Relaxed structures from a DFT study of an O vacancy holding one H in amorphous InGaZnO4 of low density (5.53 g/cm³)

They can include metastable forms and reference structures, such as a clean host or a free molecule. Learned potentials proposed many of the starting structures, and made any amorphous part.

A periodic cell (Ga24HIn24O95Zn24, charge +1), relaxed in r2SCAN:
168
Lattice="13.1141 0 0 0 13.1141 0 0 0 13.1141" pbc="T T T"
O 5.527 2.985 0.313
O 11.671 9.475 0.318
O 12.006 0.478 0.532
O 11.516 6.073 0.471
O 7.977 1.719 0.587
In 9.48 6.156 0.569
Zn 0.563 10.006 0.632
O 2.154 2.321 0.741
O 3.653 5.263 0.672
In 7.763 11.025 0.837
Zn 1.955 4.219 0.881
O 8.155 4.647 1.046
O 3.838 8.242 1.029
O 6.154 12.312 0.956
O 6.556 9.268 1.083
Ga 4.765 9.882 1.12
O 2.24 12.338 1.298
O 6.238 6.524 1.64
Ga 4.406 6.638 1.66
Ga 2.572 0.944 1.859
O 9.82 0.543 2.056
O 4.404 1.094 2.098
Zn 4.66 3.1 2.062
O 9.392 7.506 2.18
In 10.75 9.142 2.182
O 9.278 10.517 2.18
Ga 11.634 0.731 2.338
Zn 12.343 5.873 2.335
Ga 8.37 1.581 2.424
O 1.196 9.827 2.42
O 0.85 4.685 2.452
O 12.377 7.769 2.588
O 4.233 10.789 2.65
Ga 2.414 11.17 2.73
O 11.774 2.521 2.839
Ga 7.54 4.607 2.905
In 7.352 7.872 2.907
In 5.456 12.637 2.964
O 8.844 3.192 3.227
O 3.435 6.476 3.243
O 1.536 1.252 3.299
Zn 0.505 2.821 3.347
O 5.985 3.8 3.288
O 6.915 11.241 3.34
O 7.093 0.891 3.505
O 3.274 3.622 3.513
Ga 2.259 5.124 3.607
Ga 0.146 8.973 3.665
O 12.275 12.836 3.679
Ga 10.559 3.448 3.843
O 11.184 5.191 3.823
O 5.482 8.261 3.8
O 7.977 6.028 3.921
Zn 9.827 6.604 3.913
O 11.673 9.935 3.981
Zn 8.709 10.98 3.975
O 1.96 11.612 4.427
O 8.04 9.11 4.51
Ga 4.473 7.058 4.652
In 5.936 10.063 4.688
Ga 11.481 11.587 4.764
In 0.874 0.197 5.002
In 4.753 3.626 5.035
Ga 6.752 1.184 5.254
O 4.922 1.575 5.341
O 1.603 5.512 5.272
O 0.462 8.297 5.324
O 4.855 11.83 5.297
O 9.767 11.911 5.27
O 0.276 2.203 5.408
O 5.109 5.632 5.628
O 10.351 7.284 5.647
O 10.462 3.294 5.698
O 3.379 8.028 5.736
Ga 1.76 7.221 6.03
Zn 2.996 11.56 5.982
O 7.146 2.784 6.115
Zn 8.785 8.423 6.112
O 12.693 11.921 6.13
Zn 1.317 3.728 6.184
In 11.041 5.329 6.362
Zn 11.95 8.195 6.409
O 7.28 13.019 6.489
Zn 3.541 1.307 6.712
O 3.108 3.27 6.738
O 5.914 9.634 6.718
O 2.087 0.107 6.901
In 11.982 2.148 6.958
O 12.703 4.158 7.091
In 8.875 2.95 7.201
Zn 4.244 8.827 7.262
In 5.582 11.967 7.304
In 9.111 12.353 7.27
O 7.674 7.296 7.409
O 8.848 10.02 7.408
In 5.952 5.977 7.464
O 10.109 1.332 7.613
O 3.463 10.565 7.567
Zn 6.083 2.143 7.714
O 9.435 4.88 7.694
O 11.925 6.671 7.751
O 1.594 7.104 7.819
Ga 12.529 11.166 7.777
O 11.904 9.42 7.86
O 4.903 0.713 8.13
O 5.415 4.013 8.176
Zn 0.356 5.607 8.172
In 7.122 9.408 8.385
O 10.882 11.82 8.388
O 4.671 7.333 8.532
O 12.635 1.107 8.639
Ga 8.687 6.239 8.619
In 3.419 3.742 8.831
Zn 10.257 9.94 8.773
O 7.553 2.637 8.936
O 0.764 11.297 9.033
Ga 2.616 10.786 9.142
O 6.266 11.179 9.055
In 1.421 0.419 9.17
O 1.616 4.639 9.235
Zn 2.769 7.451 9.229
O 7.061 5.692 9.428
Zn 11.749 7.582 9.433
O 8.591 12.968 9.422
In 10.795 0.443 9.62
O 2.941 1.936 9.723
O 9.757 7.178 9.74
Ga 6.454 4.003 9.944
O 3.026 12.285 10.041
Zn 4.531 0.466 10.114
O 2.452 9.229 10.13
Zn 5.747 7.088 10.191
O 7.033 8.464 10.184
Ga 8.009 1.505 10.378
O 9.366 9.896 10.482
O 4.674 4.313 10.642
Zn 7.321 11.84 10.563
O 12.797 6.312 10.76
O 12.013 9.005 10.787
Zn 0.615 9.922 10.808
Ga 1.233 5.404 10.851
Ga 8.706 8.231 10.853
O 6.43 0.666 11.013
O 2.723 6.589 11.031
O 9.741 1.57 11.139
O 0.826 0.925 11.223
O 11.58 12.354 11.195
O 7.516 3.376 11.321
In 2.406 2.12 11.794
In 10.746 10.579 11.868
H 7.052 10.937 11.873
O 1.997 4.226 12.017
Ga 3.954 5.382 11.955
O 5.088 6.979 11.957
O 3.833 0.581 12.118
In 3.151 8.464 12.142
Ga 13.007 12.888 12.246
O 0.882 11.294 12.276
In 12.41 7.584 12.427
Zn 2.896 11.967 12.406
O 8.434 7.45 12.474
O 1.119 8.517 12.608
O 3.95 10.361 12.631
O 9.284 11.793 12.743
In 9.893 0.615 12.988
In 5.672 0.894 13.049
Ga 7.292 3.386 13.11
Zn 6.561 7.591 13.091

A periodic cell (Ga24HIn24O95Zn24, charge +1), relaxed in HSE06:
168
Lattice="13.1141 0 0 0 13.1141 0 0 0 13.1141" pbc="T T T"
O 5.74 2.704 0.232
O 11.612 9.52 0.327
O 11.378 6.131 0.394
O 12.169 0.515 0.535
O 8.244 1.675 0.519
O 3.724 5.166 0.546
In 9.36 6.203 0.553
In 7.772 10.953 0.59
Zn 0.499 9.945 0.727
Zn 1.931 4.255 0.836
O 2.758 2.45 0.859
O 8.09 4.631 0.987
O 6.317 12.373 0.995
O 3.778 8.114 1.093
O 6.519 9.283 1.111
Ga 4.705 9.728 1.248
O 2.335 12.368 1.33
Ga 4.424 6.495 1.622
O 6.247 6.528 1.567
Zn 4.688 2.844 1.808
Ga 2.53 0.963 1.958
O 10.078 0.631 2.068
In 10.619 9.181 2.132
Zn 12.25 5.942 2.221
O 9.308 7.518 2.179
O 9.034 10.462 2.163
O 0.829 4.879 2.294
Ga 11.954 0.848 2.382
Ga 8.559 1.558 2.369
O 12.324 7.852 2.512
O 1.151 9.956 2.538
O 4.243 1.073 2.619
O 4.266 10.795 2.682
Ga 7.391 4.561 2.848
Ga 2.461 11.217 2.788
O 1.01 1.16 2.908
O 11.853 2.636 2.923
In 7.281 7.875 2.9
In 5.536 12.643 2.905
O 5.694 3.874 3.126
O 8.804 3.226 3.182
O 3.534 6.197 3.216
O 7.143 1.009 3.379
Zn 0.589 2.924 3.505
Ga 2.01 5.304 3.634
O 11.1 5.255 3.659
O 5.386 8.29 3.708
Ga 0.018 9.021 3.655
Ga 10.535 3.521 3.803
O 12.207 12.869 3.82
O 7.846 5.987 3.853
Zn 9.705 6.546 3.915
O 11.535 9.975 3.894
O 6.765 11.455 3.937
Zn 8.603 10.938 3.994
O 2.55 3.587 4.057
O 2.253 11.93 4.431
O 7.948 9.06 4.527
Ga 4.42 7.06 4.595
Ga 11.445 11.56 4.804
In 4.496 3.681 4.908
In 5.848 9.934 4.901
In 0.831 0.164 4.998
Ga 6.88 1.434 5.11
O 1.322 5.729 5.258
O 9.732 11.858 5.289
O 0.329 8.478 5.354
O 5.05 1.753 5.479
O 0.379 2.135 5.47
O 3.242 8.037 5.544
O 5.013 5.624 5.581
O 10.31 7.205 5.649
O 10.527 3.392 5.672
O 4.826 11.474 5.917
O 7.328 3.002 5.975
Ga 1.622 7.387 6.037
Zn 1.425 3.801 6.075
Zn 8.72 8.303 6.104
O 12.762 11.732 6.122
Zn 2.912 11.508 6.196
O 7.434 0.235 6.441
In 11.085 5.327 6.437
Zn 11.845 8.202 6.424
O 5.809 8.74 6.637
Zn 3.531 1.366 6.762
O 3.147 3.322 6.828
O 2.101 0.134 6.95
In 12.099 2.207 7.003
O 12.809 4.17 7.074
In 8.964 2.972 7.182
In 9.21 12.506 7.199
In 5.917 6.121 7.347
Zn 3.998 8.662 7.255
O 8.734 9.946 7.334
O 7.771 7.065 7.405
In 5.837 12.411 7.383
Zn 6.095 2.454 7.483
O 2.808 10.089 7.487
O 10.235 1.38 7.574
O 11.998 6.678 7.731
O 1.632 7.17 7.822
Ga 12.55 11.076 7.813
O 9.625 4.791 7.886
O 11.808 9.379 7.929
O 4.983 1.001 8.156
O 5.481 4.199 8.205
Zn 0.452 5.627 8.154
In 6.972 9.354 8.212
O 10.912 11.837 8.337
O 4.573 7.2 8.609
O 12.719 1.145 8.691
Ga 8.743 6.138 8.707
Zn 10.117 9.998 8.688
O 7.585 2.654 8.844
In 3.492 3.78 8.882
O 6.299 11.172 8.901
Ga 2.525 10.676 9.14
In 1.489 0.409 9.178
O 0.695 11.281 9.15
O 1.731 4.74 9.277
O 8.648 12.966 9.281
Zn 2.701 7.368 9.352
Zn 11.763 7.62 9.406
In 10.909 0.428 9.603
O 7.196 5.714 9.659
O 9.777 7.249 9.717
O 3.146 12.258 9.703
O 2.99 1.981 9.793
Ga 6.539 4.021 9.913
Zn 4.523 0.498 10.053
Zn 5.816 7.104 10.132
O 7.026 8.552 10.072
Ga 8.092 1.5 10.262
O 2.416 9.189 10.261
Zn 7.46 11.753 10.397
O 9.337 9.983 10.464
O 4.745 4.276 10.692
O 12.828 6.344 10.74
Ga 8.682 8.292 10.771
O 12.009 9.019 10.827
O 6.549 0.535 10.852
Ga 1.177 5.305 10.927
Zn 0.599 9.943 10.875
O 9.81 1.479 11.074
O 7.571 3.237 11.247
O 2.678 6.494 11.178
O 11.669 12.361 11.212
O 1.041 0.803 11.293
In 10.786 10.587 11.818
H 7.091 10.918 11.828
In 2.523 2.099 11.866
Ga 4.119 5.485 11.899
O 5.099 7.095 11.904
O 3.929 0.462 12.071
O 1.567 3.985 12.087
In 3.07 8.431 12.225
Ga 13.107 12.841 12.272
O 8.418 7.56 12.43
In 12.365 7.578 12.402
O 0.937 11.236 12.37
Zn 2.954 11.913 12.585
O 9.382 11.818 12.732
In 5.871 0.719 12.795
O 1.068 8.442 12.754
O 3.948 10.275 12.752
In 10.084 0.61 12.997
Ga 7.464 3.26 13.042
Zn 6.558 7.652 13.061
